Relaxed structures: Fm-3m ThN(110) on P21/c SrNb2O6(101)

8 cells of ThN(110) on 2 of SrNb2O6(101), with [1-1-4] along [010]; the film is strained by +3.1% and −3.1% in the plane and +0.1% along its normal. The learned potential PET-MAD placed the film on the substrate, for up to three pairs of terminations. DFT then relaxed up to 6 Å on each side of the interface, with the rest of the substrate held and the rest of the film rigid, and the same atoms of each slab alone.

The interface (56 N, 48 Nb, 144 O, 24 Sr and 56 Th atoms), relaxed in r2SCAN+rVV10:
328
Lattice="-11.1728 0 0 -5.5864 -13.4617 0 0 0 44.8" pbc="T T F"
O -13.725 -13.007 7.006
O -8.138 -13.007 7.006
O -12.102 -6.546 7.428
O -6.515 -6.546 7.428
O -10.515 -9.358 7.849
O -4.928 -9.358 7.849
O -7.482 -2.527 7.945
O -1.896 -2.527 7.945
O -9.421 -4.647 8.037
O -3.834 -4.647 8.037
Nb -14.146 -12.142 8.445
Nb -8.559 -12.142 8.445
Sr -13.948 -8.182 8.428
Sr -8.362 -8.182 8.428
O -13.096 -10.546 8.504
O -7.51 -10.546 8.504
Nb -11.007 -5.655 8.513
Nb -5.421 -5.655 8.513
O -16.062 -12.012 8.692
O -10.476 -12.012 8.692
Sr -11.488 -0.939 8.939
Sr -5.902 -0.939 8.939
Nb -11.201 -10.211 9.242
Nb -5.615 -10.211 9.242
Nb -8.269 -3.516 9.172
Nb -2.683 -3.516 9.172
O -12.092 -4.548 9.516
O -6.505 -4.548 9.516
O -10.216 -6.938 9.574
O -4.63 -6.938 9.574
O -13.623 -13.334 9.763
O -8.036 -13.334 9.763
O -9.657 -2.382 9.874
O -4.071 -2.382 9.874
O -12.28 -8.672 10.18
O -6.694 -8.672 10.18
O -9.869 -9.537 10.443
O -4.283 -9.537 10.443
O -7.218 -2.289 10.671
O -1.632 -2.289 10.671
O -8.704 -4.829 10.96
O -3.118 -4.829 10.96
O -11.949 -11.361 11.059
O -6.363 -11.361 11.059
O -10.392 -0.235 11.279
O -4.806 -0.235 11.279
Nb -10.944 -7.865 11.351
Nb -5.357 -7.865 11.351
Nb -8.588 -1.173 11.378
Nb -3.002 -1.173 11.378
Sr -10.998 -3.736 11.707
Sr -5.411 -3.736 11.707
O -11.914 -6.3 11.8
O -6.328 -6.3 11.8
O -9.101 -7.446 11.988
O -3.514 -7.446 11.988
Sr -13.719 -9.858 12.159
Sr -8.133 -9.858 12.159
Nb -11.368 -12.491 12.387
Nb -5.781 -12.491 12.387
Nb -8.233 -5.808 12.458
Nb -2.647 -5.808 12.458
O -7.597 -0.015 12.476
O -2.011 -0.015 12.476
O -9.175 -2.337 12.719
O -3.589 -2.337 12.719
O -11.358 -8.905 12.827
O -5.771 -8.905 12.827
O -15.532 -11.417 13.089
O -9.945 -11.417 13.089
O -12.744 -4.215 13.413
O -7.158 -4.215 13.413
O -9.602 -4.989 13.516
O -4.015 -4.989 13.516
O -12.4 -11.248 13.841
O -6.814 -11.248 13.841
O -10.988 -0.299 14.103
O -5.401 -0.299 14.103
O -13.171 -6.867 14.21
O -7.584 -6.867 14.21
Nb -8.533 -3.351 14.444
Nb -2.946 -3.351 14.444
Nb -10.98 -10.142 14.506
Nb -5.394 -10.142 14.506
O -14.75 -9.19 14.472
O -9.164 -9.19 14.472
Sr -14.164 -12.789 14.794
Sr -8.578 -12.789 14.794
O -7.625 -1.775 14.973
O -2.038 -1.775 14.973
O -10.418 -2.913 15.099
O -4.831 -2.913 15.099
Sr -11.371 -5.36 15.278
Sr -5.784 -5.36 15.278
O -11.957 -8.959 15.6
O -6.371 -8.959 15.6
Nb -13.773 -8.008 15.566
Nb -8.187 -8.008 15.566
Nb -11.326 -1.337 15.627
Nb -5.74 -1.337 15.627
O -10.377 -11.282 15.861
O -4.791 -11.282 15.861
O -8.194 -4.389 15.969
O -2.608 -4.389 15.969
O -9.607 -6.901 16.231
O -4.021 -6.901 16.231
O -12.395 -13.16 16.555
O -6.808 -13.16 16.555
O -9.951 -0.473 16.658
O -4.364 -0.473 16.658
O -12.739 -6.732 16.983
O -7.152 -6.732 16.983
O -14.151 -9.244 17.245
O -8.565 -9.244 17.245
O -11.968 -2.351 17.352
O -6.382 -2.351 17.352
Nb -11.02 -12.296 17.586
Nb -5.433 -12.296 17.586
Nb -8.573 -5.626 17.648
Nb -2.986 -5.626 17.648
O -10.389 -4.675 17.614
O -4.802 -4.675 17.614
Sr -10.975 -8.274 17.936
Sr -5.388 -8.274 17.936
O -11.928 -10.721 18.114
O -6.341 -10.721 18.114
O -14.721 -11.858 18.241
O -9.135 -11.858 18.241
Sr -8.182 -0.844 18.42
Sr -2.595 -0.844 18.42
O -7.595 -4.443 18.741
O -2.009 -4.443 18.741
Nb -11.366 -3.492 18.708
Nb -5.779 -3.492 18.708
Nb -13.813 -10.283 18.769
Nb -8.226 -10.283 18.769
O -9.175 -6.766 19.003
O -3.589 -6.766 19.003
O -11.358 -13.335 19.111
O -5.771 -13.335 19.111
O -9.945 -2.385 19.373
O -4.359 -2.385 19.373
O -12.744 -8.644 19.697
O -7.158 -8.644 19.697
O -9.602 -9.419 19.8
O -4.015 -9.419 19.8
O -6.814 -2.216 20.125
O -1.228 -2.216 20.125
O -7.455 -11.249 20.405
O -10.949 -4.75 20.413
O -5.454 -4.696 20.393
O -13.225 -11.311 20.526
Nb -14.138 -7.787 20.675
Nb -8.573 -7.765 20.661
Nb -10.957 -1.131 20.725
Nb -5.388 -1.064 20.706
O -3.546 -0.147 20.735
O -9.136 -0.256 20.798
Sr -2.968 -3.776 20.997
Sr -8.561 -3.704 21.088
O -7.66 -6.199 21.344
O -10.451 -7.451 21.382
O -13.167 -6.257 21.361
O -4.809 -7.246 21.483
Sr -11.384 -9.849 21.575
Sr -5.766 -9.641 21.567
Nb -8.057 -12.376 21.678
O -11.947 -13.407 21.934
Nb -13.725 -12.546 21.929
Nb -11.252 -5.823 21.893
O -0.913 -0.029 21.905
Nb -5.842 -5.708 21.958
O -8.267 -8.858 22.228
O -4.663 -2.094 22.229
O -13.78 -8.723 22.34
O -10.623 -2.259 22.294
O -15.194 -11.203 22.448
O -9.526 -11.492 22.549
O -4.335 -4.721 22.823
O -9.852 -4.94 22.942
O -6.706 -3.915 22.851
O -12.349 -4.418 22.977
O -7.087 -11.153 23.077
O -12.698 -11.171 23.308
O -8.761 -0.054 23.549
Nb -14.219 -10.131 23.796
Nb -8.518 -10.002 23.799
O -6.282 -6.44 23.843
Nb -10.92 -3.435 23.84
Nb -5.158 -3.14 23.779
Sr -5.456 -12.664 23.913
O -11.691 -7.097 23.923
Sr -2.748 -6.07 23.927
O -4.727 -8.896 24.054
O -10.358 -9.688 24.277
Sr -10.749 -12.437 24.356
O -9.078 -2.599 24.4
Sr -7.99 -4.853 24.705
O -7.514 -8.713 24.826
O -4.75 -1.367 24.839
O -12.222 -2.542 24.939
O -2.131 -0.226 24.913
O -3.629 -3.678 24.951
Nb -5.801 -7.861 25.139
O -14.891 -11.199 25.16
Nb -8.813 -1.002 25.35
O -13.241 -9.154 25.371
Nb -11.431 -8.184 25.382
O -6.195 -3.34 25.47
O -8.239 -11.142 25.586
O -10.452 -4.415 25.633
O -12.788 -13.206 25.711
O -4.356 -6.427 25.723
Nb -2.892 -1.861 25.657
O -9.583 -7.663 25.845
O -10.578 -0.516 25.957
Th -7.074 -12.79 26.909
Th -13.312 -11.223 26.976
Th -8.428 -9.386 27.016
N -12.08 -7.148 26.987
Th -4.731 -4.479 26.98
Th -6.034 -1.247 27.001
N -5.826 -8.485 27.09
Th -11.195 -2.658 27.084
Th -3.313 -7.841 27.207
N -8.5 -1.854 27.19
N -10.855 -10.193 27.337
Th -9.795 -5.985 27.279
N -2.371 -3.446 27.35
N -3.658 -0.351 27.251
N -7.41 -5.357 27.387
N -15.398 -11.863 27.738
N -7.683 -11.156 28.738
N -12.472 -12.832 28.77
N -4.119 -6.084 28.799
N -5.496 -2.835 28.826
Th -10.106 -12.006 28.867
Th -5.212 -10.268 28.942
N -13.858 -9.529 28.851
N -9.012 -7.784 28.893
Th -6.577 -6.939 28.938
N -10.481 -4.271 28.905
Th -7.931 -3.565 28.948
N -0.667 -0.992 28.919
Th -11.476 -8.625 29.015
Th -12.875 -5.251 28.978
Th -3.069 -1.896 29.029
Th -9.355 -0.228 28.961
N -10.759 -10.357 30.695
N -7.277 -5.264 30.731
N -8.66 -1.881 30.748
N -3.802 -0.145 30.746
Th -6.939 -12.814 30.751
N -15.686 -11.991 30.77
Th -13.213 -11.149 30.761
Th -8.334 -9.452 30.761
N -5.881 -8.632 30.775
Th -3.429 -7.771 30.775
N -12.18 -6.908 30.797
Th -9.738 -6.095 30.801
Th -4.832 -4.426 30.751
N -2.353 -3.619 30.751
Th -11.109 -2.725 30.795
Th -6.211 -1.059 30.766
N -12.512 -12.826 32.596
Th -10.068 -11.985 32.596
N -7.624 -11.143 32.596
Th -5.18 -10.302 32.596
N -13.909 -9.461 32.596
Th -11.465 -8.62 32.596
N -9.021 -7.778 32.596
Th -6.577 -6.937 32.596
N -4.133 -6.095 32.596
Th -12.861 -5.254 32.596
N -10.417 -4.413 32.596
Th -7.973 -3.571 32.596
N -5.529 -2.73 32.596
Th -3.085 -1.889 32.596
N -0.641 -1.047 32.596
Th -9.37 -0.206 32.596
N -15.649 -11.987 34.337
N -10.76 -10.305 34.337
N -5.872 -8.622 34.337
N -12.157 -6.939 34.337
N -7.269 -5.257 34.337
N -2.381 -3.574 34.337
N -8.665 -1.891 34.337
N -3.777 -0.208 34.337
Th -6.924 -12.822 34.354
Th -13.209 -11.139 34.354
Th -8.321 -9.457 34.354
Th -3.433 -7.774 34.354
Th -9.717 -6.091 34.354
Th -4.829 -4.409 34.354
Th -11.114 -2.726 34.354
Th -6.226 -1.043 34.354
Th -10.062 -11.978 36.221
Th -5.174 -10.295 36.221
Th -11.459 -8.613 36.221
Th -6.571 -6.93 36.221
Th -12.855 -5.247 36.221
Th -7.967 -3.564 36.221
Th -3.079 -1.882 36.221
Th -9.364 -0.199 36.221
N -12.506 -12.826 36.325
N -7.618 -11.143 36.325
N -13.903 -9.46 36.325
N -9.014 -7.777 36.325
N -4.126 -6.095 36.325
N -10.411 -4.412 36.325
N -5.523 -2.729 36.325
N -0.635 -1.047 36.325
N -15.651 -11.987 37.667
N -10.763 -10.304 37.667
N -5.875 -8.622 37.667
N -12.16 -6.939 37.667
N -7.271 -5.256 37.667
N -2.383 -3.574 37.667
N -8.668 -1.891 37.667
N -3.78 -0.208 37.667
Th -6.915 -12.821 37.905
Th -13.2 -11.138 37.905
Th -8.312 -9.455 37.905
Th -3.424 -7.772 37.905
Th -9.709 -6.09 37.905
Th -4.82 -4.407 37.905
Th -11.105 -2.724 37.905
Th -6.217 -1.042 37.905

The strained slab of Fm-3m ThN(110) alone (56 N and 56 Th atoms), relaxed in r2SCAN+rVV10:
112
Lattice="-11.1728 0 0 -5.5864 -13.4617 0 0 0 24" pbc="T T F"
Th -7.247 -12.966 6.535
Th -13.088 -11.043 6.523
Th -8.396 -9.539 6.52
Th -14.223 -7.612 6.537
Th -9.772 -6.088 6.541
Th -6.117 -1.033 6.546
Th -4.476 -4.34 6.588
Th -11.416 -2.785 6.59
N -2.36 -3.561 6.735
N -12.132 -6.918 6.823
N -3.749 -0.201 6.827
N -15.168 -11.8 6.877
N -6.316 -8.785 6.878
N -7.673 -5.387 6.884
N -8.214 -1.732 6.884
N -10.737 -10.291 6.952
N -12.474 -12.761 8.2
N -7.627 -11.192 8.207
Th -5.153 -10.29 8.242
N -13.851 -9.396 8.208
N -9.008 -7.818 8.202
N -4.143 -6.086 8.219
N -10.36 -4.428 8.21
N -5.531 -2.695 8.208
N -0.582 -1.029 8.216
Th -6.576 -6.932 8.263
Th -7.946 -3.56 8.318
Th -9.317 -0.189 8.264
Th -10.073 -11.991 8.48
Th -11.405 -8.592 8.481
Th -12.815 -5.228 8.511
Th -3.076 -1.894 8.511
N -15.639 -11.961 10.143
N -5.842 -8.618 10.144
Th -6.884 -12.829 10.166
Th -13.194 -11.122 10.218
N -10.742 -10.291 10.235
Th -8.285 -9.463 10.219
Th -3.42 -7.756 10.164
Th -9.69 -6.077 10.226
N -7.24 -5.256 10.16
Th -4.808 -4.414 10.183
Th -11.085 -2.71 10.183
N -8.655 -1.862 10.16
Th -6.202 -1.045 10.226
N -12.124 -6.922 10.263
N -2.362 -3.561 10.308
N -3.768 -0.198 10.261
N -12.486 -12.815 12.032
Th -10.042 -11.974 12.032
N -7.598 -11.132 12.032
Th -5.154 -10.291 12.032
N -13.882 -9.45 12.032
Th -11.438 -8.608 12.032
N -8.994 -7.767 12.032
Th -6.55 -6.926 12.032
N -4.106 -6.084 12.032
Th -12.835 -5.243 12.032
N -10.391 -4.402 12.032
Th -7.947 -3.56 12.032
N -5.503 -2.719 12.032
Th -3.059 -1.877 12.032
N -0.615 -1.036 12.032
Th -9.343 -0.195 12.032
Th -6.897 -12.811 13.79
N -15.622 -11.976 13.773
Th -13.182 -11.128 13.79
N -10.734 -10.293 13.773
Th -8.294 -9.446 13.79
N -5.846 -8.611 13.773
Th -3.406 -7.763 13.79
N -12.13 -6.928 13.773
Th -9.691 -6.08 13.79
N -7.242 -5.245 13.773
Th -4.803 -4.397 13.79
N -2.354 -3.563 13.773
Th -11.087 -2.715 13.79
N -8.639 -1.88 13.773
Th -6.199 -1.032 13.79
N -3.751 -0.197 13.773
Th -10.036 -11.967 15.657
Th -5.147 -10.284 15.657
Th -11.432 -8.601 15.657
Th -6.544 -6.919 15.657
Th -12.829 -5.236 15.657
Th -7.941 -3.553 15.657
Th -3.053 -1.871 15.657
Th -9.337 -0.188 15.657
N -12.479 -12.814 15.761
N -7.591 -11.132 15.761
N -13.876 -9.449 15.761
N -8.988 -7.766 15.761
N -4.1 -6.084 15.761
N -10.384 -4.401 15.761
N -5.496 -2.718 15.761
N -0.608 -1.036 15.761
N -15.624 -11.976 17.103
N -10.736 -10.293 17.103
N -5.848 -8.61 17.103
N -12.133 -6.928 17.103
N -7.245 -5.245 17.103
N -2.357 -3.562 17.103
N -8.642 -1.88 17.103
N -3.753 -0.197 17.103
Th -6.889 -12.809 17.341
Th -13.173 -11.127 17.341
Th -8.285 -9.444 17.341
Th -3.397 -7.761 17.341
Th -9.682 -6.079 17.341
Th -4.794 -4.396 17.341
Th -11.079 -2.713 17.341
Th -6.19 -1.03 17.341
